Relaxed surfaces of Ta2Hf2ZnZr3O16 (P1)

Miller indices refer to the conventional cell with roughly a = 10.0 Å, b = 5.2 Å, c = 5.0 Å, alpha = 90.4°, beta = 90.4°, gamma = 89.2°. A slab's termination, or an adsorbate's site, needn't be the most stable one. Unless it was free, the lattice is the bulk crystal's, which may come from another functional.

A (21-1) slab (8 Hf, 64 O, 8 Ta, 4 Zn and 12 Zr atoms), relaxed in r2SCAN with the first 38 atoms held:
96
Lattice="7.2432 0 0 -0.3425 12.228 0 0 0 26.1966" pbc="T T F"
O 6.238 4.553 10.889
O 2.214 10.735 11.048
O 5.858 8.646 11.325
Ta 0.801 3.744 11.427
Hf 4.147 9.869 11.473
Zr 2.649 0.618 11.612
Zr 6.059 6.625 11.588
Zr 0.284 10.005 11.644
Zn 4.119 3.835 11.732
Hf 5.968 0.775 11.759
Ta 2.175 6.732 11.82
O 4.267 1.902 11.958
O 4.051 5.932 12.199
O 0.352 12.079 12.218
O 0.489 5.697 12.543
O 4.024 11.728 12.471
O 6.951 2.56 12.554
O 1.375 8.476 12.555
O 2.237 3.642 12.816
O 4.066 9.156 13.381
O 5.707 7.165 13.631
O 5.061 4.246 13.663
O 6.665 10.119 13.65
O 2.348 0.972 13.755
O 2.473 6.67 13.829
O 6.034 0.624 13.989
O 2.092 10.763 14.265
Ta 4.279 5.861 14.367
Hf 0.382 11.986 14.413
Zr 2.294 8.742 14.529
Zr 6.127 2.735 14.552
Zr 3.761 12.122 14.585
Hf 2.202 2.892 14.7
Zn 0.354 5.952 14.672
Ta 5.653 8.849 14.76
O 0.501 4.019 14.898
O 0.285 8.049 15.139
O 4.172 1.968 15.158
O 5.158 0.03 7.714
O 4.392 5.102 7.672
O 2.968 2.494 7.819
O 5.845 2.932 7.78
O 7.027 5.974 7.911
O 2.136 9.049 7.885
O 5.912 8.777 7.975
O 2.392 6.595 8.381
O 0.478 12.018 8.412
Ta 4.574 1.688 8.506
Hf 0.598 7.727 8.552
Zr 2.729 4.44 8.652
Zr 3.971 7.863 8.73
Zr 5.926 10.764 8.66
Ta 5.932 4.686 8.753
Zn 0.627 1.732 8.874
Hf 2.074 10.815 8.939
O 0.642 3.727 9.17
O 4.046 9.968 9.276
O 3.374 0.417 9.636
O 0.423 9.735 9.569
O 4.219 3.584 9.732
O 5.161 6.498 9.684
O 6.062 1.435 9.891
O 0.619 7.151 10.455
O 2.183 5.081 10.672
O 3.195 8.037 10.708
O 1.548 2.088 10.753
O 5.761 11.096 10.752
O 0.604 1.613 15.443
O 3.178 4.649 15.505
O 3.975 7.758 15.478
O 4.852 10.609 15.531
O 5.679 5.667 15.791
O 0.159 11.35 16.301
O 3.228 0.062 16.479
O 2.024 9.344 16.519
O 1.331 6.269 16.586
O 5.922 2.983 16.654
O 5.885 8.792 16.805
O 2.322 2.703 16.9
Hf 4.27 1.898 17.252
Ta 0.51 7.844 17.437
Zr 0.457 1.94 17.521
Zr 2.395 4.755 17.485
Zn 3.551 7.884 17.493
Zr 5.746 10.778 17.493
Hf 5.724 4.98 17.656
Ta 1.89 10.996 17.679
O 5.853 0.668 17.802
O 3.934 6.017 17.924
O 0.483 3.913 18.219
O 4.195 3.597 18.343
O 3.651 10.57 18.295
O 1.557 0.466 18.433
O 6.617 6.657 18.352
O 0.237 10.043 18.41
O 1.914 7.875 18.607

A (-211) slab (8 Hf, 64 O, 8 Ta, 4 Zn and 12 Zr atoms), relaxed in r2SCAN with the first 38 atoms held:
96
Lattice="7.2521 0 0 0.3867 12.2479 0 0 0 26.1899" pbc="T T F"
O 4.779 4.593 10.981
O 1.457 10.743 11.06
O 5.026 8.553 11.436
Zr 6.754 9.893 11.447
Hf 0.966 0.612 11.512
Zn 2.898 3.717 11.539
Ta 4.828 6.604 11.606
Hf 3.356 10.021 11.641
Ta 6.836 3.972 11.714
Zr 4.815 0.751 11.774
O 6.57 2.025 11.785
Zr 1.462 6.791 11.782
O 6.728 6.018 12.003
O 3.245 12.087 12.159
O 6.888 11.784 12.456
O 3.848 2.403 12.625
O 3.246 5.823 12.616
O 2.221 8.628 12.605
O 1.129 3.666 12.826
O 5.827 4.113 13.435
O 6.951 9.092 13.364
O 4.257 10.27 13.53
O 5.062 6.992 13.63
O 1.211 0.938 13.698
O 1.296 6.714 13.913
O 4.84 0.616 13.992
Hf 4.735 2.733 14.444
O 1.544 10.674 14.368
Zr 3.271 12.014 14.379
Zn 6.668 5.838 14.471
Ta 1.345 8.725 14.538
Ta 3.354 6.093 14.646
Hf 7.126 12.142 14.573
Zr 1.333 2.872 14.706
O 3.088 4.146 14.717
Zr 5.232 8.912 14.714
O 3.246 8.139 14.935
O 6.628 1.96 15.091
O 6.692 4.851 7.606
O 5.976 11.907 7.588
O 3.916 6.107 7.695
O 4.565 2.632 7.865
O 1.329 2.68 7.883
O 1.439 8.948 7.885
O 5.041 8.733 7.978
O 3.055 12.209 8.377
Zn 6.024 1.304 8.518
O 1.241 6.446 8.528
Zr 3.105 7.674 8.501
Hf 4.995 10.688 8.645
Ta 2.959 1.973 8.74
Ta 0.896 4.419 8.717
Zr 4.907 4.689 8.711
Hf 6.948 7.89 8.738
Zr 1.507 10.837 8.884
O 2.944 4.013 9.138
O 6.821 9.945 9.304
O 3.184 9.765 9.544
O 0.143 0.309 9.637
O 6.694 3.591 9.736
O 5.673 6.578 9.683
O 4.482 1.337 9.944
O 2.057 2 10.529
O 3.154 7.036 10.465
O 0.45 8.136 10.632
O 1.221 4.873 10.738
O 5.111 11.036 10.774
O 2.929 1.628 15.445
O 7.064 7.893 15.548
O 0.415 4.563 15.566
O 5.944 10.766 15.551
O 4.968 5.784 15.765
O 3.467 11.281 16.33
O 1.434 9.357 16.424
O 2.558 5.956 16.496
O 0.256 0.108 16.556
O 4.762 2.949 16.584
O 1.192 2.694 16.958
O 5.337 8.856 17.011
Zr 6.481 2.036 17.198
Hf 1.091 4.856 17.4
Ta 5.157 10.902 17.445
Hf 3.04 1.955 17.496
Ta 7.294 8.458 17.492
Zr 4.569 5.119 17.647
O 4.94 0.631 17.784
Zr 1.837 11.038 17.79
O 7.429 6.644 17.953
O 6.46 3.985 18.123
O 6.904 10.451 18.2
O 2.936 3.904 18.253
O 2.096 0.547 18.527
Zn 3.312 8.259 18.608
O 3.832 10.269 18.622
O 4.25 6.668 18.711
O 1.519 8.964 18.759

A (2-11) slab (8 Hf, 64 O, 8 Ta, 4 Zn and 12 Zr atoms), relaxed in r2SCAN with the first 39 atoms held:
96
Lattice="7.2432 0 0 0.2325 12.3481 0 0 0 26.2401" pbc="T T F"
O 4.542 0.327 10.885
O 0.86 0.726 11.004
O 4.692 6.892 11.042
Zr 2.869 1.518 11.478
O 4.641 2.738 11.524
Hf 4.722 4.772 11.621
Zr 6.647 7.703 11.587
Ta 1.321 10.987 11.597
Ta 6.228 1.331 11.651
Zr 0.859 4.65 11.803
Hf 2.722 7.61 11.782
Zn 4.639 10.724 11.776
O 2.757 9.633 11.922
O 6.758 11.746 12.204
O 2.789 5.44 12.317
O 7.24 2.774 12.523
O 6.346 5.769 12.578
O 2.749 12.085 12.615
O 5.581 9.009 12.756
O 1.021 7.764 12.916
O 2.667 2.385 13.324
O 5.428 1.161 13.536
O 4.599 4.388 13.696
O 3.706 7.396 13.724
O 1.01 10.519 13.797
O 4.571 10.917 13.916
O 0.927 4.736 13.954
O 0.876 0.582 14.435
Zr 6.579 11.71 14.39
Hf 0.956 2.616 14.533
Zr 2.881 5.546 14.499
Ta 4.799 8.83 14.509
Ta 2.695 11.523 14.563
Zr 4.336 2.494 14.715
Hf 6.2 5.454 14.694
Zn 0.874 8.568 14.688
O 6.235 7.476 14.834
O 2.993 9.589 15.116
O 6.267 3.284 15.229
O 3.004 6.692 7.594
O 5.84 5.409 7.769
O 4.907 8.868 7.815
O 4.592 2.509 7.924
O 3.988 11.747 7.899
O 0.963 2.453 8.059
O 1.184 9.099 8.063
O 1.281 4.833 8.486
Zr 6.538 3.733 8.554
Zr 3.25 9.902 8.643
O 6.584 11.85 8.564
Zr 4.661 6.758 8.683
Hf 1.405 7.095 8.702
Ta 4.697 0.741 8.805
Ta 2.597 3.45 8.834
Hf 6.503 9.711 8.839
Zn 0.757 0.646 8.954
O 2.908 1.492 9.358
O 6.581 7.638 9.353
O 3.867 4.76 9.539
O 6.232 1.838 9.719
O 2.897 8.055 9.709
O 2.073 11.171 9.816
O 4.826 10.076 9.988
O 6.499 4.469 10.41
O 1.972 3.324 10.643
O 1.161 6.535 10.726
O 0.186 9.582 10.798
O 3.512 0.593 15.412
O 2.552 3.611 15.521
O 6.249 9.962 15.505
O 1.744 6.825 15.592
O 4.433 5.662 15.816
O 6.114 0.164 16.223
O 0.851 2.108 16.544
O 1.966 11.365 16.472
O 4.623 8.468 16.633
O 7.058 5.35 16.687
O 0.893 8.828 16.666
O 4.366 2.511 16.88
Zr 2.931 9.491 17.206
Ta 1.046 6.754 17.361
Ta 6.356 9.404 17.41
Hf 4.402 0.488 17.467
Hf 2.27 3.15 17.613
Zr 6.202 3.524 17.632
Zr 0.48 0.369 17.655
Zn 4.067 6.124 17.73
O 2.205 5.271 17.842
O 4.526 10.735 17.802
O 2.528 1.086 18.246
O 2.621 7.737 18.201
O 6.746 7.734 18.275
O 7.247 10.79 18.297
O 6.007 1.203 18.476
O 5.002 4.665 18.549
O 0.643 3.321 18.707

A (101) slab (6 Hf, 48 O, 6 Ta, 3 Zn and 9 Zr atoms), relaxed in r2SCAN with the first 28 atoms held:
72
Lattice="5.2255 0 0 0.0372 11.1729 0 0 0 28.2809" pbc="T T F"
O 4.565 3.283 11.754
Hf 0.183 5.136 11.857
Zn 2.493 10.624 11.86
O 1.994 4.062 11.961
Ta 5.057 1.529 12.848
O 4.587 8.401 12.857
Zr 2.798 7.182 12.982
O 1.918 9.019 13.231
O 4.005 5.369 13.42
O 1.294 0.21 13.5
O 4.203 10.991 13.49
O 1.232 5.777 13.6
O 3.36 2.124 13.842
O 0.671 2.75 14.142
Zr 2.467 3.995 14.083
Ta 0.304 9.565 14.133
O 3.248 7.072 15.025
Zr 2.804 0.417 15.102
Hf 5.043 6.092 15.18
O 0.598 7.96 15.289
O 3.897 4.235 15.668
O 3.886 9.816 15.679
O 1.353 4.616 15.819
O 1.219 10.377 15.801
O 4.559 0.975 16.215
Hf 0.177 2.828 16.318
Zn 2.487 8.316 16.32
O 1.988 1.755 16.421
O 5.215 4.264 6.988
O 1.505 0.053 8.345
Ta 5.057 3.8 8.641
O 4.221 10.58 8.724
O 3.761 7.717 8.879
O 4.078 2.065 9.011
O 1.213 7.904 8.963
Zr 2.492 9.541 8.988
O 1.266 2.52 9.112
O 3.299 4.475 9.372
Ta 0.167 0.615 9.491
Zr 2.475 6.349 9.655
O 0.661 5.166 9.774
Hf 5.042 8.249 10.449
O 0.852 10.075 10.549
Zr 2.728 2.653 10.558
O 3.286 9.241 10.815
O 3.901 6.531 11.211
O 3.751 0.937 11.312
O 1.081 1.365 11.309
O 1.356 6.982 11.392
Ta 5.115 10.366 17.181
Zr 2.802 4.9 17.383
O 4.582 6.102 17.396
O 3.976 3.018 17.898
O 1.894 6.62 17.877
O 1.314 9.022 17.914
O 4.17 8.772 17.966
O 1.177 3.515 18.09
O 3.559 0.018 18.546
O 0.847 0.255 18.62
Zr 2.29 1.834 18.662
Ta 0.22 7.315 18.717
O 3.177 4.685 19.509
Hf 4.969 3.775 19.601
Zr 2.861 9.16 19.577
O 0.517 5.59 19.928
O 3.899 7.471 19.997
Hf 4.749 0.572 20.173
Zn 2.386 6.227 20.245
O 3.568 2.097 20.279
O 0.902 2.163 20.297
O 1.323 8.062 20.258
O 3.812 10.244 20.985
